Relaxed structures from a DFT study of an N vacancy near the interface of pseudomorphic Al0.25Ga0.75N on GaN(0001)

They can include metastable forms and reference structures, such as a clean host or a free molecule. Learned potentials proposed many of the starting structures, and made any amorphous part.

A periodic cell (Al40Ga280N319, charge +2, net moment 1 μB), relaxed in HSE06:
639
Lattice="12.7344 11.0283 0 -12.7344 11.0283 0 0 0 25.7721" pbc="T T T"
N 0 1.84 0.717
N -4.778 4.594 0.712
N -1.591 4.594 0.715
N 1.589 4.594 0.717
N 4.776 4.594 0.717
N -6.369 7.353 0.67
N -3.185 7.355 0.713
N -0.001 7.352 0.67
N 3.182 7.354 0.715
N 6.366 7.352 0.67
N -11.142 10.109 0.717
N -7.962 10.109 0.717
N -4.775 10.108 0.715
N -1.595 10.108 0.712
N 1.593 10.108 0.712
N 4.772 10.108 0.712
N 7.96 10.108 0.712
N 11.14 10.109 0.715
N -9.552 12.866 0.675
N -6.369 12.868 0.717
N -3.185 12.866 0.669
N -0.001 12.869 0.711
N 3.182 12.866 0.666
N 6.366 12.869 0.711
N 9.55 12.866 0.669
N -4.779 15.622 0.715
N -1.591 15.623 0.712
N 1.589 15.623 0.712
N 4.776 15.623 0.712
N -3.185 18.383 0.713
N -0.001 18.381 0.67
N 3.182 18.383 0.715
Ga -3.186 3.671 1.338
Ga 3.182 3.671 1.344
Ga -4.781 6.436 1.337
Ga -1.588 6.437 1.338
Ga 1.585 6.437 1.34
Ga 4.779 6.437 1.34
Ga -6.368 9.184 1.34
Ga -0.001 9.185 1.337
Ga 3.182 9.192 1.35
Ga 6.366 9.185 1.337
Ga -11.139 11.95 1.344
Ga -7.965 11.95 1.344
Ga -4.771 11.95 1.34
Ga -1.597 11.95 1.337
Ga 1.596 11.95 1.335
Ga 4.769 11.95 1.335
Ga 7.962 11.95 1.337
Ga 11.136 11.95 1.34
Ga -3.184 14.699 1.338
Ga -0.001 14.704 1.349
Ga 3.182 14.698 1.336
Ga 6.366 14.704 1.349
Ga -4.781 17.465 1.338
Ga -1.588 17.464 1.337
Ga 1.586 17.463 1.338
Ga 4.779 17.463 1.338
Ga -0.002 20.212 1.34
Ga -0.002 3.677 1.355
Ga -9.552 9.19 1.355
Ga -3.184 9.19 1.351
Ga 9.549 9.19 1.351
Ga -6.368 14.705 1.355
N -3.185 3.674 3.294
N -0.001 3.676 3.307
N 3.182 3.674 3.301
N -4.778 6.434 3.294
N -1.591 6.434 3.294
N 1.589 6.434 3.297
N 4.776 6.434 3.297
N -9.552 9.191 3.307
N -6.369 9.189 3.297
N -3.185 9.19 3.302
N -0.001 9.188 3.293
N 3.182 9.191 3.301
N 6.366 9.188 3.293
N 9.549 9.19 3.302
N -11.141 11.949 3.301
N -7.963 11.949 3.301
N -4.775 11.949 3.297
N -1.595 11.948 3.293
N 1.592 11.949 3.292
N 4.772 11.949 3.292
N 7.96 11.948 3.293
N 11.14 11.949 3.297
N -6.369 14.704 3.307
N -3.185 14.702 3.294
N -0.001 14.704 3.3
N 3.182 14.702 3.292
N 6.366 14.704 3.3
N -4.778 17.463 3.295
N -1.591 17.463 3.294
N 1.589 17.462 3.294
N 4.776 17.462 3.294
N -0.001 20.217 3.297
Ga -0.002 1.837 3.933
Ga -4.777 4.596 3.929
Ga -1.595 4.597 3.93
Ga 1.592 4.597 3.934
Ga 4.773 4.597 3.934
Ga -6.368 7.351 3.932
Ga -3.185 7.351 3.929
Ga -0.002 7.353 3.933
Ga 3.182 7.353 3.93
Ga 6.367 7.354 3.933
Ga -11.145 10.11 3.933
Ga -7.959 10.11 3.933
Ga -4.776 10.109 3.93
Ga -1.592 10.11 3.929
Ga 1.59 10.111 3.928
Ga 4.775 10.111 3.928
Ga 7.956 10.11 3.929
Ga 11.141 10.109 3.93
Ga -9.552 12.867 3.939
Ga -6.368 12.865 3.934
Ga -3.183 12.867 3.932
Ga -0.001 12.865 3.928
Ga 3.182 12.866 3.931
Ga 6.365 12.865 3.928
Ga 9.548 12.867 3.932
Ga -4.774 15.625 3.93
Ga -1.593 15.624 3.929
Ga 1.592 15.623 3.928
Ga 4.773 15.623 3.928
Ga -3.184 18.38 3.929
Ga -0.001 18.379 3.932
Ga 3.182 18.378 3.929
N 0 1.837 5.894
N -4.777 4.595 5.886
N -1.594 4.596 5.888
N 1.592 4.596 5.894
N 4.773 4.596 5.894
N -6.369 7.351 5.889
N -3.185 7.352 5.887
N -0.002 7.353 5.889
N 3.182 7.353 5.888
N 6.367 7.353 5.889
N -11.145 10.111 5.894
N -7.959 10.111 5.894
N -4.776 10.109 5.888
N -1.593 10.11 5.886
N 1.59 10.11 5.886
N 4.774 10.11 5.886
N 7.957 10.11 5.886
N 11.141 10.109 5.888
N -9.552 12.867 5.9
N -6.369 12.865 5.894
N -3.184 12.867 5.889
N -0.001 12.866 5.886
N 3.182 12.866 5.887
N 6.366 12.866 5.886
N 9.549 12.867 5.889
N -4.775 15.624 5.888
N -1.593 15.623 5.886
N 1.591 15.623 5.886
N 4.774 15.623 5.886
N -3.184 18.38 5.887
N -0.001 18.38 5.889
N 3.182 18.379 5.887
Ga -3.187 3.677 6.519
Ga -0.004 3.678 6.518
Ga 3.182 3.677 6.526
Ga -4.776 6.432 6.519
Ga -1.594 6.434 6.519
Ga 1.591 6.437 6.518
Ga 4.774 6.437 6.518
Ga -9.552 9.187 6.518
Ga -6.366 9.188 6.518
Ga -3.183 9.19 6.519
Ga -0.001 9.193 6.519
Ga 3.182 9.193 6.519
Ga 6.365 9.193 6.519
Ga 9.548 9.19 6.519
Ga -11.144 11.947 6.526
Ga -7.96 11.947 6.526
Ga -4.773 11.946 6.518
Ga -1.591 11.947 6.519
Ga 1.591 11.948 6.519
Ga 4.774 11.948 6.519
Ga 7.956 11.947 6.519
Ga 11.138 11.946 6.518
Ga -6.366 14.706 6.518
Ga -3.183 14.705 6.519
Ga 0 14.704 6.519
Ga 3.182 14.704 6.519
Ga 6.365 14.704 6.519
Ga -4.776 17.463 6.519
Ga -1.594 17.46 6.519
Ga 1.591 17.459 6.519
Ga 4.774 17.459 6.519
Ga -0.004 20.217 6.518
N -3.186 3.676 8.478
N -0.004 3.678 8.481
N 3.182 3.675 8.496
N -4.776 6.432 8.478
N -1.593 6.434 8.478
N 1.59 6.437 8.478
N 4.774 6.437 8.478
N -9.552 9.186 8.481
N -6.365 9.188 8.478
N -3.184 9.19 8.48
N -0.001 9.192 8.477
N 3.182 9.192 8.48
N 6.366 9.192 8.477
N 9.548 9.19 8.48
N -11.143 11.948 8.496
N -7.961 11.948 8.496
N -4.773 11.946 8.478
N -1.591 11.947 8.477
N 1.591 11.948 8.477
N 4.774 11.948 8.477
N 7.956 11.947 8.477
N 11.138 11.946 8.478
N -6.365 14.706 8.481
N -3.184 14.705 8.478
N -0.001 14.704 8.479
N 3.182 14.704 8.477
N 6.366 14.704 8.479
N -4.776 17.463 8.478
N -1.594 17.46 8.478
N 1.59 17.46 8.478
N 4.775 17.46 8.478
N -0.004 20.216 8.478
Ga -0.012 1.84 9.1
Ga -4.778 4.595 9.11
Ga -1.6 4.599 9.109
Ga 1.583 4.604 9.1
Ga 4.781 4.604 9.1
Ga -6.367 7.348 9.107
Ga -3.186 7.351 9.11
Ga -0.004 7.357 9.107
Ga 3.182 7.356 9.109
Ga 6.368 7.357 9.107
Ga -11.147 10.099 9.1
Ga -7.957 10.099 9.1
Ga -4.774 10.108 9.109
Ga -1.591 10.111 9.11
Ga 1.59 10.112 9.11
Ga 4.775 10.112 9.11
Ga 7.956 10.111 9.11
Ga 11.139 10.108 9.109
Ga -9.552 12.866 9.115
Ga -6.357 12.869 9.1
Ga -3.18 12.867 9.106
Ga 0.001 12.865 9.11
Ga 3.182 12.866 9.108
Ga 6.364 12.865 9.11
Ga 9.545 12.867 9.106
Ga -4.77 15.627 9.109
Ga -1.592 15.623 9.11
Ga 1.592 15.621 9.11
Ga 4.773 15.621 9.11
Ga -3.184 18.38 9.11
Ga -0.002 18.376 9.107
Ga 3.182 18.372 9.109
N -0.015 1.84 11.068
N -4.775 4.596 11.07
N -1.598 4.598 11.071
N 1.582 4.606 11.068
N 4.782 4.606 11.068
N -6.368 7.348 11.066
N -3.186 7.35 11.071
N -0.005 7.356 11.066
N 3.182 7.351 11.072
N 6.369 7.356 11.066
N -11.149 10.097 11.068
N -7.955 10.097 11.068
N -4.778 10.11 11.072
N -1.591 10.112 11.07
N 1.588 10.112 11.07
N 4.777 10.112 11.07
N 7.956 10.112 11.07
N 11.143 10.11 11.072
N -9.552 12.867 11.126
N -6.355 12.868 11.068
N -3.181 12.867 11.066
N 0 12.864 11.07
N 3.182 12.866 11.065
N 6.364 12.864 11.07
N 9.545 12.867 11.066
N -4.771 15.627 11.071
N -1.594 15.624 11.07
N 1.593 15.623 11.07
N 4.771 15.623 11.07
N -3.184 18.378 11.071
N -0.002 18.376 11.066
N 3.182 18.374 11.071
Ga -3.19 3.675 11.704
Ga -0.011 3.682 11.688
Ga 3.182 3.721 11.652
Ga -4.777 6.431 11.704
Ga -1.594 6.438 11.704
Ga 1.584 6.45 11.701
Ga 4.781 6.45 11.701
Ga -9.552 9.179 11.688
Ga -6.358 9.176 11.701
Ga -3.181 9.189 11.693
Ga -0.001 9.193 11.704
Ga 3.182 9.197 11.693
Ga 6.366 9.193 11.704
Ga 9.546 9.189 11.693
Ga -11.183 11.925 11.652
Ga -7.921 11.925 11.652
Ga -4.759 11.945 11.701
Ga -1.59 11.949 11.704
Ga 1.594 11.95 11.705
Ga 4.771 11.95 11.705
Ga 7.954 11.949 11.704
Ga 11.124 11.945 11.701
Ga -6.359 14.71 11.688
Ga -3.18 14.703 11.704
Ga 0 14.703 11.694
Ga 3.182 14.7 11.705
Ga 6.364 14.703 11.694
Ga -4.776 17.466 11.704
Ga -1.592 17.459 11.704
Ga 1.588 17.457 11.704
Ga 4.777 17.457 11.704
Ga -0.011 20.205 11.701
N -0.001 3.676 13.645
N -9.552 9.191 13.645
N -3.184 9.19 13.645
N 3.182 9.191 13.645
N 9.549 9.19 13.645
N -6.369 14.704 13.645
N -0.001 14.704 13.645
N 6.366 14.704 13.645
N -3.184 3.642 13.669
N 3.182 3.661 13.662
N -4.806 6.45 13.668
N -1.563 6.45 13.669
N 1.56 6.451 13.67
N 4.804 6.451 13.67
N -6.368 9.155 13.67
N -0.001 9.157 13.668
N 6.366 9.157 13.668
N -11.131 11.955 13.662
N -7.973 11.955 13.662
N -4.746 11.965 13.67
N -1.622 11.965 13.668
N 1.621 11.965 13.668
N 4.744 11.965 13.668
N 7.987 11.965 13.668
N 11.111 11.965 13.67
N -3.185 14.67 13.669
N 3.182 14.67 13.668
N -4.807 17.479 13.669
N -1.564 17.478 13.668
N 1.561 17.479 13.669
N 4.804 17.479 13.669
N -0.002 20.184 13.67
Al -9.552 12.866 13.853
Ga -0.018 1.847 14.269
Ga -4.781 4.593 14.282
Ga -1.6 4.599 14.282
Ga 1.575 4.606 14.269
Ga 4.79 4.606 14.269
Al -6.368 7.345 14.266
Ga -3.186 7.354 14.283
Al -0.006 7.358 14.266
Ga 3.182 7.362 14.28
Al 6.37 7.358 14.266
Ga -11.145 10.09 14.269
Ga -7.959 10.09 14.269
Ga -4.77 10.105 14.28
Ga -1.593 10.11 14.282
Ga 1.592 10.112 14.283
Ga 4.773 10.112 14.283
Ga 7.958 10.11 14.282
Ga 11.134 10.105 14.28
Ga -6.351 12.875 14.269
Al -3.178 12.868 14.266
Ga 0.001 12.868 14.283
Al 3.182 12.866 14.27
Ga 6.363 12.868 14.283
Al 9.542 12.868 14.266
Ga -4.769 15.627 14.282
Ga -1.588 15.622 14.282
Ga 1.59 15.619 14.283
Ga 4.775 15.619 14.283
Ga -3.183 18.382 14.283
Al -0.002 18.373 14.266
Ga 3.182 18.371 14.282
N 0.005 1.876 16.234
N -4.807 4.577 16.241
N -1.558 4.575 16.241
N 1.561 4.571 16.234
N 4.804 4.571 16.234
N -6.371 7.349 16.164
N -3.186 7.386 16.241
N -0.006 7.352 16.164
N 3.182 7.385 16.241
N 6.37 7.352 16.164
N -11.108 10.096 16.234
N -7.997 10.096 16.234
N -4.748 10.093 16.241
N -1.625 10.093 16.241
N 1.62 10.091 16.241
N 4.745 10.091 16.241
N 7.99 10.093 16.241
N 11.113 10.093 16.241
N -6.375 12.905 16.234
N -3.183 12.87 16.164
N -0.001 12.902 16.241
N 3.182 12.866 16.166
N 6.365 12.902 16.241
N 9.548 12.87 16.164
N -4.812 15.603 16.241
N -1.563 15.606 16.241
N 1.561 15.607 16.241
N 4.804 15.607 16.241
N -3.183 18.415 16.241
N 0.001 18.378 16.164
N 3.182 18.422 16.241
Ga -3.189 3.671 16.848
Ga -4.781 6.432 16.848
Ga -1.591 6.439 16.848
Al -3.179 9.187 16.843
Ga -0.003 9.19 16.847
Al 3.182 9.199 16.843
Ga 6.367 9.19 16.847
Al 9.544 9.187 16.843
Ga -1.592 11.952 16.847
Ga 1.599 11.953 16.846
Ga 4.766 11.953 16.846
Ga 7.957 11.952 16.847
Ga -3.18 14.699 16.848
Al 0.001 14.704 16.842
Ga 3.182 14.694 16.847
Al 6.364 14.704 16.842
Ga -4.779 17.467 16.848
Ga -1.588 17.46 16.848
Ga 1.585 17.459 16.848
Ga 4.779 17.459 16.848
Al -0.01 3.682 16.853
Ga 3.182 3.857 16.922
Ga 1.573 6.472 16.852
Ga 4.792 6.472 16.852
Al -9.552 9.18 16.853
Ga -6.345 9.155 16.852
Ga -11.3 11.857 16.922
Ga -7.804 11.857 16.922
Ga -4.734 11.944 16.852
Ga 11.099 11.944 16.852
Al -6.359 14.71 16.853
Ga -0.025 20.184 16.852
N 0 3.676 18.737
N -9.552 9.192 18.737
N -3.187 9.191 18.733
N 3.182 9.188 18.733
N 9.552 9.191 18.733
N -6.369 14.704 18.737
N -0.001 14.705 18.733
N 6.366 14.705 18.733
N -3.184 3.639 18.802
N 3.182 3.641 18.81
N 1.558 6.449 18.802
N 4.807 6.449 18.802
N -4.809 6.453 18.802
N -1.561 6.452 18.802
N -6.371 9.155 18.802
N -0.002 9.152 18.802
N 6.366 9.152 18.802
N -11.113 11.966 18.81
N -7.991 11.966 18.81
N -4.747 11.968 18.802
N -1.626 11.966 18.802
N 1.623 11.965 18.802
N 4.742 11.965 18.802
N 7.991 11.966 18.802
N 11.112 11.968 18.802
N -3.185 14.667 18.802
N 3.182 14.667 18.802
N -4.809 17.48 18.802
N -1.56 17.481 18.802
N 1.558 17.481 18.802
N 4.806 17.481 18.802
N 0.001 20.183 18.802
Ga -0.023 1.86 19.436
Ga -4.787 4.591 19.412
Ga -1.596 4.597 19.416
Ga 1.561 4.604 19.436
Ga 4.804 4.604 19.436
Al -6.368 7.346 19.413
Ga -3.187 7.361 19.413
Al -0.006 7.357 19.413
Ga 3.182 7.366 19.417
Al 6.37 7.357 19.413
Ga -11.136 10.079 19.436
Ga -7.968 10.079 19.436
Ga -4.766 10.103 19.418
Ga -1.599 10.106 19.412
Ga 1.597 10.107 19.411
Ga 4.768 10.107 19.411
Ga 7.964 10.106 19.412
Ga 11.13 10.103 19.418
Al -9.552 12.867 19.415
Ga -6.346 12.888 19.436
Al -3.178 12.868 19.413
Ga 0.001 12.874 19.411
Al 3.182 12.866 19.409
Ga 6.364 12.874 19.411
Al 9.543 12.868 19.413
Ga -4.773 15.625 19.416
Ga -1.583 15.619 19.412
Ga 1.584 15.616 19.411
Ga 4.781 15.616 19.411
Ga -3.183 18.389 19.413
Al -0.002 18.374 19.413
Ga 3.182 18.377 19.416
N -6.369 7.354 21.298
N 0 7.351 21.298
N 6.365 7.351 21.298
N -9.552 12.867 21.291
N -3.187 12.866 21.297
N 3.182 12.866 21.296
N 9.552 12.866 21.298
N -0.001 18.382 21.298
N 0 1.876 21.374
N -4.808 4.577 21.366
N -1.559 4.576 21.367
N 1.559 4.575 21.374
N 4.806 4.575 21.374
N -3.185 7.39 21.366
N 3.182 7.388 21.368
N -11.111 10.092 21.374
N -7.993 10.092 21.374
N -4.746 10.091 21.368
N -1.626 10.091 21.366
N 1.623 10.09 21.366
N 4.742 10.09 21.366
N 7.991 10.091 21.366
N 11.11 10.091 21.368
N -6.37 12.904 21.374
N -0.002 12.904 21.365
N 6.367 12.904 21.365
N -4.81 15.604 21.367
N -1.561 15.605 21.366
N 1.558 15.606 21.366
N 4.807 15.606 21.366
N -3.185 18.418 21.366
N 3.182 18.42 21.367
Ga -3.187 3.668 21.977
Al -0.005 3.679 21.987
Ga 3.182 3.667 21.986
Ga -4.784 6.437 21.976
Ga -1.586 6.439 21.977
Ga 1.582 6.443 21.983
Ga 4.782 6.443 21.983
Al -9.552 9.186 21.987
Ga -6.364 9.178 21.983
Al -3.183 9.19 21.977
Ga -0.001 9.183 21.975
Al 3.182 9.193 21.976
Ga 6.366 9.183 21.975
Al 9.548 9.19 21.977
Ga -4.764 11.95 21.983
Ga 11.128 11.95 21.983
Ga -11.136 11.952 21.986
Ga -7.968 11.952 21.986
Ga -1.599 11.952 21.975
Ga 1.599 11.952 21.973
Ga 4.766 11.952 21.973
Ga 7.964 11.952 21.975
Al -6.364 14.707 21.987
Ga -3.183 14.696 21.977
Al -0.001 14.704 21.974
Ga 3.182 14.695 21.974
Al 6.365 14.704 21.974
Ga -4.783 17.467 21.977
Ga -1.586 17.465 21.976
Ga 1.582 17.464 21.977
Ga 4.782 17.464 21.977
Ga -0.006 20.206 21.983
N -3.184 3.637 23.929
N 3.182 3.635 23.932
N -0.001 3.676 23.872
N -4.811 6.454 23.928
N -1.559 6.453 23.929
N 1.557 6.452 23.932
N 4.808 6.452 23.932
N -9.552 9.191 23.872
N -6.369 9.152 23.932
N -3.186 9.191 23.866
N -0.001 9.15 23.928
N 3.182 9.189 23.866
N 6.366 9.15 23.928
N 9.55 9.191 23.866
N -11.108 11.968 23.932
N -7.996 11.968 23.932
N -4.743 11.967 23.932
N -1.628 11.967 23.928
N 1.625 11.967 23.927
N 4.74 11.967 23.927
N 7.993 11.967 23.928
N 11.108 11.967 23.932
N -6.369 14.704 23.872
N -3.185 14.665 23.929
N -0.001 14.705 23.865
N 3.182 14.665 23.927
N 6.366 14.705 23.865
N -4.811 17.481 23.929
N -1.558 17.482 23.928
N 1.557 17.482 23.929
N 4.808 17.482 23.929
N -0.001 20.18 23.932
Ga -0.002 1.844 24.541
Ga -4.782 4.593 24.534
Ga -1.59 4.594 24.538
Ga 1.586 4.593 24.541
Ga 4.779 4.593 24.541
Al -6.369 7.351 24.545
Ga -3.185 7.358 24.535
Al -0.002 7.353 24.545
Ga 3.182 7.359 24.538
Al 6.367 7.353 24.545
Ga -11.14 10.106 24.541
Ga -7.964 10.106 24.541
Ga -4.771 10.106 24.538
Ga -1.597 10.107 24.534
Ga 1.595 10.107 24.533
Ga 4.77 10.107 24.533
Ga 7.962 10.107 24.534
Ga 11.136 10.106 24.538
Ga -6.367 12.872 24.541
Al -3.184 12.867 24.545
Ga -0.001 12.872 24.532
Al 3.182 12.866 24.541
Ga 6.365 12.872 24.532
Al 9.548 12.867 24.545
Ga -4.779 15.622 24.538
Ga -1.587 15.621 24.534
Ga 1.586 15.62 24.533
Ga 4.778 15.62 24.533
Ga -3.184 18.386 24.535
Al -0.001 18.379 24.545
Ga 3.182 18.384 24.537
Al -9.552 12.867 24.552
